Monoclinic SrYLuF8 from first principles

This crystal was modelled from SrY2F8 (C2/m; itself a constructed crystal) by replacing 50% of the Y by Lu in an ordered pattern.

How was it computed?
Structure relaxed by HSE06 in the program VASP. Relaxed separately: r2SCAN (VASP) and the machine-learned potential PET-MAD-S 1.6.

Computing times, on virtual CPUs of a shared Intel Xeon server
Method | k-points | One run
HSE06 (VASP) | 2×2×3 | not given
r2SCAN (VASP) | 5×5×6 | not given
MS2 (GPAW) | 5×5×6 | 7.1 min on 8 CPUs
TASK (VASP) | 5×5×6 | not given
DD-PBE0 (VASP) | 3×3×4 | not given
PET-MAD-S 1.6 | n/a | under 1 s on 1 CPU
One run is the wall time to compute the 11-atom cell from scratch, at fixed geometry with those k-points, plus any analysis of its bands, orbitals and charges, which differs between methods. One run of DD-PBE0 (VASP) leaves out the run for its permittivity. Semilocal runs correct the energies, forces and stresses of HSE06 (VASP) for a coarse k-mesh, and a single run's time leaves them out.

Optical values are for the mean permittivity over polarisations, from direct transitions, broadened by 0.1 eV or more, and lack excitons, local fields and phonons. They have a k-mesh of their own (8×8×10), which can leave them a few per cent off. For HSE06 they come from its own bands, often on a coarser mesh. The onset of absorption is not the band gap. In tests on known crystals, it was typically 23% too low in PBEsol and 8% too low in r2SCAN, but 9% too high with the hybrid HSE06. In tests on transparent crystals, the index at 589 nm was typically 11% too high in PBEsol and 6% too high in r2SCAN, and 3 or 4% off with the hybrid HSE06. The HSE06 k-mesh is coarse, which can put its gap about 0.1 eV off.

Where are the atoms?
The crystal is monoclinic (C2). Its primitive cell in POSCAR format:
SrYLuF8
1.0
3.4419 -5.1131 -0.0023
3.4419 5.1131 -0.0023
-0.8154 0 4.1266
F Sr Lu Y
8 1 1 1
Direct
0.7496 0.2504 0
0.2486 0.7514 0
0.383 0.3799 0.2127
0.6201 0.617 0.7873
0.0499 0.3247 0.5713
0.9466 0.6733 0.4295
0.6753 0.9501 0.4287
0.3267 0.0534 0.5705
0.9997 0.0003 0
0.6783 0.3217 0.5
0.3223 0.6777 0.5

Y has 8 F at 2.23 to 2.29 Å; Lu has 8 F at 2.23 to 2.27 Å.

What does the calculation predict?
Property | HSE06 | r2SCAN | PET-MAD-S 1.6
Band gap (eV) | 9.36 | 7.48 | n/a
Formation energy (eV/atom) | −4.245 | −4.409 | −4.416
Volume per atom (Å³) | 13.20 | 12.97 | 12.93
Onset of strong absorption (10 per μm), in eV | 10.55 | 8.68 | n/a
Reflectance at 589 nm (%) | 4.0 | 4.9 | n/a
Refractive index at 589 nm | 1.50 | 1.57 | n/a

In HSE06 the gap is indirect. The hybrid DD-PBE0 in the program VASP disagrees on the band gap, giving 11.82 eV. TASK in the program GPAW has no result, as it didn't converge within the allowed steps.

What is known of its stability?
At 0 K, PET-MAD-S 1.6 finds no imaginary vibration in a supercell of 22 atoms.